Relaxed structures from a DFT study of the Ru vacancy at the intrinsic stacking fault on (111) in Ru (Fm-3m)

They can include metastable forms, forms that only their symmetry keeps from distorting, and reference structures, such as a clean host or a free molecule. Many lattices were held, and may come from another functional. Learned potentials proposed many of the starting structures, and made any amorphous part.

A periodic cell with the fault and a point defect at one site (131 Ru atoms), relaxed in r2SCAN:
131
Lattice="8.0307 -4.6366 0 0 9.2731 0 0 0 23.9451" pbc="T T T"
Ru 6.692 -2.318 0.048
Ru 0.001 0.001 0.047
Ru 2.676 0.001 0.047
Ru 5.355 0 0.044
Ru 8.03 0.001 0.044
Ru 1.338 2.317 0.047
Ru 4.016 2.319 0.048
Ru 6.692 2.317 0.044
Ru 2.678 4.638 0.044
Ru 5.352 4.637 0.044
Ru 1.338 6.954 0.048
Ru 4.016 6.954 0.044
Ru 5.357 -3.089 2.23
Ru 8.029 -3.09 2.228
Ru 4.016 -0.773 2.241
Ru 6.692 -0.776 2.23
Ru 2.678 1.546 2.228
Ru 5.351 1.548 2.23
Ru 1.338 3.864 2.241
Ru 4.016 3.86 2.23
Ru 6.692 3.864 2.241
Ru 0.003 6.183 2.23
Ru 2.674 6.183 2.23
Ru 1.338 8.499 2.228
Ru 2.679 -1.547 4.426
Ru 5.348 -1.542 4.419
Ru 1.338 0.773 4.417
Ru 4.018 0.772 4.426
Ru 6.692 0.773 4.438
Ru -0.001 3.094 4.426
Ru 2.678 3.094 4.426
Ru 5.359 3.094 4.419
Ru 8.029 3.089 4.426
Ru 1.338 5.403 4.419
Ru 4.015 5.409 4.438
Ru 6.69 5.409 4.426
Ru 4.022 -2.322 6.594
Ru 6.714 -2.331 6.644
Ru 0.004 0.002 6.587
Ru 2.673 0.002 6.587
Ru 5.36 -0.004 6.594
Ru 1.338 2.314 6.587
Ru 3.993 2.306 6.644
Ru 6.686 2.314 6.594
Ru 0 4.644 6.594
Ru 2.677 4.644 6.594
Ru 5.347 4.633 6.594
Ru 1.338 6.98 6.644
Ru 5.357 -3.087 8.806
Ru 1.338 -0.77 8.791
Ru 4.005 -0.767 8.821
Ru 6.69 -0.778 8.806
Ru 0.002 1.544 8.791
Ru 2.675 1.544 8.791
Ru 5.351 1.55 8.806
Ru 1.338 3.852 8.821
Ru 4.018 3.859 8.806
Ru 6.702 3.87 8.821
Ru 0.005 6.183 8.806
Ru 2.672 6.183 8.806
Ru 6.72 -3.865 10.965
Ru 2.664 -1.521 10.965
Ru 5.355 -1.546 10.963
Ru 3.988 0.771 10.965
Ru 6.692 0.773 10.967
Ru 0.015 3.068 10.965
Ru 2.662 3.068 10.965
Ru 5.353 3.09 10.963
Ru 1.338 5.41 10.963
Ru 4.015 5.409 10.967
Ru 0.012 7.752 10.965
Ru 5.352 -3.089 13.065
Ru 4.007 -0.768 13.058
Ru 6.689 -0.772 13.065
Ru 1.338 -0.725 13.065
Ru 0.042 1.521 13.065
Ru 2.635 1.521 13.065
Ru 5.356 1.548 13.065
Ru 1.338 3.855 13.058
Ru 4.018 3.864 13.065
Ru 6.7 3.868 13.058
Ru 0.001 6.179 13.065
Ru 2.676 6.179 13.065
Ru 6.692 -3.844 15.223
Ru 5.362 -1.55 15.221
Ru 8.013 -1.555 15.223
Ru 1.338 0.773 15.236
Ru 4.016 0.793 15.223
Ru 6.692 0.773 15.229
Ru 2.695 3.082 15.223
Ru 5.346 3.086 15.221
Ru 1.338 5.419 15.221
Ru 4.015 5.409 15.229
Ru 0.017 7.717 15.223
Ru 2.66 7.717 15.223
Ru 4.011 -2.311 17.433
Ru 6.694 -2.319 17.427
Ru 2.686 -0.005 17.44
Ru 5.345 0 17.433
Ru 1.338 2.329 17.44
Ru 4.014 2.318 17.427
Ru 6.697 2.326 17.433
Ru 0.004 4.629 17.433
Ru 2.673 4.629 17.433
Ru 5.362 4.637 17.433
Ru 8.021 4.631 17.44
Ru 1.338 6.956 17.427
Ru 1.338 -0.77 19.609
Ru 4.017 -0.773 19.61
Ru 6.693 -0.771 19.611
Ru 0.003 1.544 19.609
Ru 2.674 1.544 19.609
Ru 5.355 1.544 19.611
Ru 8.029 1.545 19.611
Ru 1.338 3.865 19.61
Ru 4.015 3.866 19.611
Ru 6.691 3.863 19.61
Ru 2.679 6.182 19.611
Ru 5.353 6.181 19.611
Ru 6.692 -3.864 21.802
Ru 2.677 -1.546 21.802
Ru 5.353 -1.545 21.806
Ru 1.338 0.773 21.8
Ru 4.015 0.773 21.802
Ru 6.692 0.773 21.801
Ru 0 3.091 21.802
Ru 2.677 3.091 21.802
Ru 5.354 3.091 21.806
Ru 1.338 5.409 21.806
Ru 4.015 5.409 21.801
Ru 0 7.728 21.802

A periodic cell with the fault and a point defect at one site (131 Ru atoms), relaxed in r2SCAN:
131
Lattice="8.0307 -4.6366 0 0 9.2731 0 0 0 23.9451" pbc="T T T"
Ru 4.013 -2.317 0.045
Ru 6.694 -2.317 0.045
Ru 2.677 -0.001 0.044
Ru 1.337 2.319 0.044
Ru 4.016 2.319 0.044
Ru 6.69 2.32 0.045
Ru 0 4.634 0.045
Ru 5.354 4.634 0.045
Ru 1.341 6.956 0.045
Ru 0 0 0.054
Ru 5.354 0 0.054
Ru 2.677 4.637 0.054
Ru 5.354 -3.091 2.244
Ru 1.336 -0.771 2.235
Ru 4.018 -0.771 2.235
Ru 6.69 -0.771 2.23
Ru 0 1.542 2.235
Ru 2.677 1.546 2.226
Ru 5.354 1.542 2.235
Ru 1.341 3.865 2.235
Ru 4.013 3.865 2.235
Ru 6.695 3.865 2.23
Ru 0 6.182 2.244
Ru 2.677 6.179 2.23
Ru 5.359 -1.552 4.419
Ru 1.342 0.775 4.417
Ru 4.011 0.775 4.417
Ru 6.7 0.771 4.419
Ru 2.677 3.087 4.417
Ru 8.025 3.085 4.419
Ru 1.336 5.417 4.419
Ru 4.018 5.417 4.419
Ru 6.684 5.408 4.419
Ru 2.677 -1.523 4.466
Ru 0.019 3.08 4.466
Ru 5.335 3.08 4.466
Ru 6.693 -2.316 6.591
Ru 0.016 0.009 6.615
Ru 2.677 0.007 6.607
Ru 5.338 0.009 6.615
Ru 8.029 -0.002 6.591
Ru 1.345 2.315 6.607
Ru 4.009 2.315 6.607
Ru 6.691 2.321 6.591
Ru 2.677 4.618 6.615
Ru 5.355 4.634 6.591
Ru 1.341 6.955 6.591
Ru 4.013 6.955 6.591
Ru 5.354 -3.091 8.812
Ru 8.024 -3.101 8.798
Ru 4.027 -0.774 8.798
Ru 6.689 -0.771 8.799
Ru 5.361 1.536 8.798
Ru 1.343 3.875 8.798
Ru 4.011 3.875 8.798
Ru 6.696 3.866 8.799
Ru 0 6.182 8.812
Ru 2.677 6.178 8.799
Ru 1.327 8.499 8.798
Ru 1.367 0.789 10.943
Ru 3.987 0.789 10.943
Ru 2.677 3.059 10.943
Ru 2.677 -1.532 10.952
Ru 5.358 -1.548 10.963
Ru 6.697 0.77 10.963
Ru 0.011 3.084 10.952
Ru 5.342 3.084 10.952
Ru 8.026 3.089 10.963
Ru 1.339 5.414 10.963
Ru 4.015 5.414 10.963
Ru 6.688 5.406 10.963
Ru 5.354 -3.091 13.071
Ru 1.337 -0.765 13.06
Ru 4.017 -0.765 13.06
Ru 6.695 -0.774 13.058
Ru 0.006 1.54 13.06
Ru 2.677 1.546 13.072
Ru 5.348 1.54 13.06
Ru 1.346 3.861 13.06
Ru 4.008 3.861 13.06
Ru 6.69 3.862 13.058
Ru 0 6.182 13.071
Ru 2.677 6.185 13.058
Ru 6.693 -3.864 15.231
Ru 2.677 -1.539 15.209
Ru 5.354 -1.545 15.231
Ru 1.335 0.771 15.233
Ru 4.019 0.771 15.233
Ru 6.692 0.772 15.231
Ru 0.005 3.088 15.209
Ru 2.677 3.095 15.233
Ru 5.348 3.088 15.209
Ru 1.339 5.409 15.231
Ru 4.015 5.409 15.231
Ru 0 7.728 15.231
Ru 4.015 -2.318 17.437
Ru 6.693 -2.319 17.437
Ru 2.677 0.002 17.438
Ru 5.356 -0.001 17.441
Ru 1.34 2.317 17.438
Ru 4.013 2.317 17.438
Ru 6.692 2.318 17.437
Ru 0 4.636 17.437
Ru 2.677 4.639 17.441
Ru 5.353 4.636 17.437
Ru 8.028 4.635 17.441
Ru 1.338 6.955 17.437
Ru 5.354 -3.091 19.606
Ru 1.34 -0.773 19.613
Ru 4.014 -0.773 19.613
Ru 6.693 -0.773 19.615
Ru 0 1.547 19.613
Ru 2.677 1.546 19.609
Ru 5.354 1.547 19.613
Ru 1.337 3.863 19.613
Ru 4.017 3.863 19.613
Ru 6.691 3.863 19.615
Ru 0 6.182 19.606
Ru 2.677 6.183 19.615
Ru 6.692 -3.864 21.804
Ru 5.354 -1.546 21.804
Ru 8.029 -1.545 21.807
Ru 1.338 0.773 21.808
Ru 4.016 0.773 21.808
Ru 6.693 0.773 21.804
Ru 2.677 3.091 21.808
Ru 5.355 3.092 21.807
Ru 1.338 5.41 21.804
Ru 4.016 5.41 21.804
Ru 0 7.727 21.804
Ru 2.677 7.726 21.807

A periodic cell with the fault and a point defect at one site (131 Ru atoms), relaxed in r2SCAN:
131
Lattice="8.0307 -4.6366 0 0 9.2731 0 0 0 23.9451" pbc="T T T"
Ru 4.013 -2.317 0.043
Ru 6.694 -2.317 0.049
Ru 0 0 0.04
Ru 2.677 -0.002 0.049
Ru 1.337 2.319 0.049
Ru 4.017 2.319 0.043
Ru 6.691 2.319 0.049
Ru 0 4.634 0.043
Ru 5.354 4.635 0.049
Ru 1.34 6.956 0.049
Ru 5.354 0 0.058
Ru 2.677 4.637 0.058
Ru 1.335 -0.771 2.227
Ru 4.024 -0.776 2.227
Ru 6.691 -0.764 2.227
Ru 0 1.542 2.227
Ru 5.347 1.54 2.227
Ru 1.34 3.872 2.227
Ru 4.007 3.861 2.227
Ru 6.695 3.866 2.227
Ru 2.683 6.176 2.227
Ru 5.374 -3.103 2.276
Ru 2.657 1.534 2.276
Ru 0 6.206 2.276
Ru 6.696 -3.866 4.431
Ru 2.661 -1.536 4.439
Ru 5.35 -1.544 4.417
Ru 1.334 0.77 4.431
Ru 4.018 0.775 4.417
Ru 6.693 0.769 4.417
Ru 0 3.073 4.439
Ru 2.681 3.093 4.417
Ru 5.369 3.1 4.439
Ru 1.338 5.405 4.417
Ru 4.012 5.412 4.417
Ru 0 7.732 4.431
Ru 4.016 -2.319 6.592
Ru 6.689 -2.316 6.592
Ru 2.68 0.002 6.592
Ru 5.354 0 6.593
Ru 1.342 2.32 6.592
Ru 4.015 2.318 6.592
Ru 6.692 2.314 6.592
Ru 0 4.637 6.592
Ru 2.677 4.637 6.593
Ru 5.35 4.639 6.592
Ru 1.338 6.951 6.592
Ru 5.369 -3.1 8.787
Ru 1.345 -0.776 8.792
Ru 4.012 -0.774 8.803
Ru 6.695 -0.774 8.803
Ru 2.661 1.537 8.787
Ru 5.354 1.549 8.803
Ru 0 1.553 8.792
Ru 1.336 3.862 8.803
Ru 4.018 3.862 8.803
Ru 6.686 3.86 8.792
Ru 0 6.2 8.787
Ru 2.677 6.185 8.803
Ru 2.665 -1.539 10.935
Ru 0 3.078 10.935
Ru 5.365 3.098 10.935
Ru 6.695 -3.865 10.959
Ru 5.35 -1.547 10.961
Ru 1.336 0.771 10.959
Ru 4.016 0.777 10.961
Ru 6.695 0.77 10.961
Ru 2.681 3.09 10.961
Ru 1.335 5.406 10.961
Ru 4.014 5.413 10.961
Ru 0 7.731 10.959
Ru 5.355 -3.092 13.063
Ru 1.338 -0.773 13.068
Ru 4.012 -0.773 13.064
Ru 6.694 -0.775 13.064
Ru 0 1.546 13.068
Ru 2.675 1.545 13.063
Ru 5.355 1.548 13.064
Ru 1.337 3.861 13.064
Ru 4.018 3.863 13.064
Ru 6.692 3.864 13.068
Ru 0 6.184 13.063
Ru 2.676 6.185 13.064
Ru 6.697 -3.866 15.233
Ru 2.678 -1.546 15.226
Ru 5.351 -1.541 15.233
Ru 1.334 0.77 15.233
Ru 4.021 0.773 15.233
Ru 6.69 0.768 15.233
Ru 0 3.092 15.226
Ru 2.68 3.095 15.233
Ru 5.353 3.091 15.226
Ru 1.341 5.405 15.233
Ru 4.01 5.41 15.233
Ru 0 7.733 15.233
Ru 4.016 -2.319 17.439
Ru 6.691 -2.319 17.44
Ru 0 0 17.438
Ru 2.676 0.002 17.44
Ru 5.354 0 17.437
Ru 1.34 2.317 17.44
Ru 4.015 2.318 17.439
Ru 6.694 2.318 17.44
Ru 0 4.637 17.439
Ru 2.677 4.637 17.437
Ru 5.354 4.638 17.44
Ru 1.337 6.954 17.44
Ru 5.353 -3.09 19.614
Ru 1.339 -0.773 19.617
Ru 4.016 -0.773 19.614
Ru 6.692 -0.772 19.614
Ru 0 1.546 19.617
Ru 2.678 1.546 19.614
Ru 5.353 1.545 19.614
Ru 1.339 3.864 19.614
Ru 4.015 3.864 19.614
Ru 6.692 3.864 19.617
Ru 0 6.181 19.614
Ru 2.677 6.182 19.614
Ru 6.692 -3.864 21.803
Ru 2.679 -1.547 21.815
Ru 5.354 -1.548 21.805
Ru 1.339 0.773 21.803
Ru 4.014 0.774 21.805
Ru 6.694 0.774 21.805
Ru 0 3.093 21.815
Ru 2.677 3.089 21.805
Ru 5.352 3.09 21.815
Ru 1.337 5.41 21.805
Ru 4.017 5.41 21.805
Ru 0 7.727 21.803

A periodic cell with the fault and a point defect at one site (131 Ru atoms), relaxed in r2SCAN:
131
Lattice="8.0307 -4.6366 0 0 9.2731 0 0 0 23.9451" pbc="T T T"
Ru 6.691 -2.317 0.042
Ru 8.029 0.001 0.042
Ru 6.694 2.32 0.042
Ru 5.356 4.637 0.042
Ru 1.339 6.953 0.042
Ru 4.015 6.953 0.042
Ru 0.016 0.009 0.061
Ru 2.677 0.003 0.056
Ru 5.338 0.009 0.061
Ru 1.341 2.317 0.056
Ru 4.013 2.317 0.056
Ru 2.677 4.618 0.061
Ru 5.354 -3.091 2.23
Ru 8.027 -3.091 2.228
Ru 4.017 -0.776 2.228
Ru 6.694 -0.774 2.229
Ru 5.357 1.545 2.228
Ru 1.337 3.867 2.228
Ru 4.017 3.867 2.228
Ru 6.691 3.863 2.229
Ru 0 6.182 2.23
Ru 2.677 6.184 2.229
Ru 1.337 8.497 2.228
Ru 2.677 -1.527 4.404
Ru 5.355 -1.546 4.423
Ru 1.34 0.774 4.406
Ru 4.014 0.774 4.406
Ru 6.693 0.772 4.423
Ru 0.016 3.082 4.404
Ru 2.677 3.089 4.406
Ru 5.338 3.082 4.404
Ru 8.029 3.09 4.423
Ru 1.339 5.411 4.423
Ru 4.015 5.411 4.423
Ru 6.691 5.408 4.423
Ru 6.687 -2.313 6.592
Ru 0.019 0.011 6.55
Ru 2.677 0.004 6.593
Ru 5.335 0.011 6.55
Ru 8.023 0.002 6.592
Ru 1.342 2.316 6.593
Ru 4.012 2.316 6.593
Ru 6.698 2.324 6.592
Ru 2.677 4.615 6.55
Ru 5.361 4.639 6.592
Ru 1.34 6.947 6.592
Ru 4.014 6.947 6.592
Ru 5.354 -3.091 8.786
Ru 1.341 -0.774 8.796
Ru 4.013 -0.774 8.796
Ru 6.695 -0.774 8.8
Ru 0 1.548 8.796
Ru 2.677 1.546 8.806
Ru 5.353 1.548 8.796
Ru 1.336 3.862 8.796
Ru 4.018 3.862 8.796
Ru 6.69 3.862 8.8
Ru 0 6.182 8.786
Ru 2.677 6.185 8.8
Ru 5.355 -1.546 10.961
Ru 8.029 -1.544 10.955
Ru 1.338 0.772 10.962
Ru 4.016 0.772 10.962
Ru 6.693 0.772 10.961
Ru 2.677 3.092 10.962
Ru 5.356 3.092 10.955
Ru 8.03 3.091 10.961
Ru 1.339 5.41 10.961
Ru 4.015 5.41 10.961
Ru 6.692 5.409 10.961
Ru 2.677 7.725 10.955
Ru 5.354 -3.091 13.07
Ru 1.339 -0.773 13.068
Ru 4.015 -0.773 13.068
Ru 6.692 -0.773 13.071
Ru 0 1.546 13.068
Ru 2.677 1.546 13.069
Ru 5.354 1.546 13.068
Ru 1.338 3.864 13.068
Ru 4.016 3.864 13.068
Ru 6.692 3.864 13.071
Ru 0 6.182 13.07
Ru 2.677 6.182 13.071
Ru 6.692 -3.864 15.234
Ru 5.354 -1.546 15.234
Ru 8.029 -1.545 15.234
Ru 1.338 0.772 15.238
Ru 4.016 0.772 15.238
Ru 6.693 0.773 15.234
Ru 2.677 3.092 15.238
Ru 5.355 3.092 15.234
Ru 1.338 5.409 15.234
Ru 4.016 5.409 15.234
Ru 0 7.727 15.234
Ru 2.677 7.726 15.234
Ru 4.014 -2.318 17.442
Ru 6.693 -2.317 17.442
Ru 2.677 0 17.44
Ru 1.338 2.319 17.44
Ru 4.016 2.319 17.44
Ru 6.691 2.319 17.442
Ru 0 4.635 17.442
Ru 5.354 4.635 17.442
Ru 1.34 6.955 17.442
Ru 5.355 -0.001 17.452
Ru 2.677 4.638 17.452
Ru 8.029 4.636 17.452
Ru 5.354 -3.091 19.628
Ru 1.338 -0.772 19.62
Ru 4.016 -0.772 19.62
Ru 6.692 -0.772 19.615
Ru 0.001 1.545 19.62
Ru 2.677 1.546 19.61
Ru 5.353 1.545 19.62
Ru 1.34 3.864 19.62
Ru 4.014 3.864 19.62
Ru 6.693 3.864 19.615
Ru 0 6.182 19.628
Ru 2.677 6.181 19.615
Ru 5.361 -1.55 21.804
Ru 2.677 -1.522 21.849
Ru 1.342 0.775 21.804
Ru 4.012 0.775 21.804
Ru 6.7 0.769 21.804
Ru 0.02 3.079 21.849
Ru 2.677 3.087 21.804
Ru 5.334 3.079 21.849
Ru 8.024 3.086 21.804
Ru 1.338 5.418 21.804
Ru 4.016 5.418 21.804
Ru 6.684 5.406 21.804

A periodic cell with the fault and a point defect at one site (131 Ru atoms), relaxed in r2SCAN:
131
Lattice="8.0307 -4.6366 0 0 9.2731 0 0 0 23.9451" pbc="T T T"
Ru 4.015 -2.318 0.044
Ru 6.692 -2.318 0.044
Ru 2.677 0 0.044
Ru 5.354 0 0.044
Ru 1.339 2.319 0.044
Ru 4.015 2.318 0.044
Ru 6.692 2.318 0.044
Ru 0 4.637 0.044
Ru 2.677 4.637 0.044
Ru 5.353 4.637 0.044
Ru 1.339 6.954 0.044
Ru 5.369 -3.1 2.214
Ru 1.337 -0.772 2.217
Ru 4.016 -0.775 2.232
Ru 6.694 -0.771 2.232
Ru 0 1.544 2.217
Ru 2.662 1.537 2.214
Ru 5.352 1.546 2.232
Ru 1.337 3.865 2.232
Ru 4.015 3.862 2.232
Ru 6.694 3.865 2.217
Ru 0 6.199 2.214
Ru 2.679 6.183 2.232
Ru 6.696 -3.866 4.421
Ru 2.657 -1.534 4.378
Ru 5.347 -1.541 4.42
Ru 1.335 0.771 4.421
Ru 4.022 0.776 4.42
Ru 6.692 0.765 4.42
Ru 0 3.068 4.378
Ru 2.683 3.095 4.42
Ru 5.374 3.103 4.378
Ru 1.339 5.402 4.42
Ru 4.009 5.413 4.42
Ru 0 7.732 4.421
Ru 4.015 -2.318 6.592
Ru 6.692 -2.318 6.588
Ru 0 0 6.596
Ru 2.678 0 6.588
Ru 5.354 0 6.58
Ru 1.339 2.319 6.588
Ru 4.016 2.319 6.592
Ru 6.692 2.318 6.588
Ru 0 4.636 6.592
Ru 2.677 4.637 6.58
Ru 5.353 4.637 6.588
Ru 1.338 6.954 6.588
Ru 5.354 -3.091 8.791
Ru 1.339 -0.773 8.801
Ru 4.014 -0.774 8.799
Ru 6.694 -0.773 8.799
Ru 0 1.546 8.801
Ru 2.677 1.546 8.791
Ru 5.353 1.547 8.799
Ru 1.337 3.863 8.799
Ru 4.017 3.863 8.799
Ru 6.692 3.863 8.801
Ru 0 6.182 8.791
Ru 2.677 6.184 8.799
Ru 6.691 -3.863 10.961
Ru 2.677 -1.546 10.96
Ru 5.354 -1.546 10.963
Ru 1.34 0.774 10.961
Ru 4.015 0.773 10.963
Ru 6.693 0.774 10.963
Ru 0 3.092 10.96
Ru 2.676 3.09 10.963
Ru 5.353 3.091 10.96
Ru 1.338 5.41 10.963
Ru 4.016 5.409 10.963
Ru 0 7.726 10.961
Ru 5.353 -3.091 13.074
Ru 1.34 -0.774 13.073
Ru 4.015 -0.773 13.071
Ru 6.693 -0.774 13.071
Ru 0 1.547 13.073
Ru 2.677 1.546 13.074
Ru 5.354 1.546 13.071
Ru 1.338 3.863 13.071
Ru 4.016 3.864 13.071
Ru 6.691 3.863 13.073
Ru 0 6.182 13.074
Ru 2.676 6.183 13.071
Ru 6.692 -3.863 15.233
Ru 2.677 -1.546 15.243
Ru 5.353 -1.547 15.234
Ru 1.339 0.773 15.233
Ru 4.014 0.774 15.234
Ru 6.694 0.773 15.234
Ru 0 3.091 15.243
Ru 2.677 3.089 15.234
Ru 5.354 3.091 15.243
Ru 1.337 5.41 15.234
Ru 4.017 5.411 15.234
Ru 0 7.727 15.233
Ru 4.016 -2.319 17.441
Ru 6.692 -2.318 17.446
Ru 0 0 17.437
Ru 2.678 0 17.446
Ru 1.338 2.319 17.446
Ru 4.015 2.318 17.441
Ru 6.692 2.318 17.446
Ru 0 4.637 17.441
Ru 5.353 4.636 17.446
Ru 1.339 6.955 17.446
Ru 5.354 0 17.454
Ru 2.677 4.637 17.454
Ru 1.335 -0.771 19.613
Ru 4.022 -0.776 19.614
Ru 6.692 -0.765 19.614
Ru 0 1.541 19.613
Ru 5.347 1.541 19.614
Ru 1.339 3.871 19.614
Ru 4.009 3.86 19.614
Ru 6.696 3.866 19.613
Ru 2.683 6.178 19.614
Ru 5.374 -3.103 19.656
Ru 2.657 1.534 19.656
Ru 0 6.206 19.656
Ru 6.694 -3.865 21.816
Ru 2.662 -1.537 21.82
Ru 5.352 -1.546 21.802
Ru 1.337 0.772 21.816
Ru 4.016 0.775 21.802
Ru 6.694 0.771 21.802
Ru 0 3.074 21.82
Ru 2.679 3.091 21.802
Ru 5.369 3.1 21.82
Ru 1.337 5.408 21.802
Ru 4.015 5.411 21.802
Ru 0 7.729 21.816
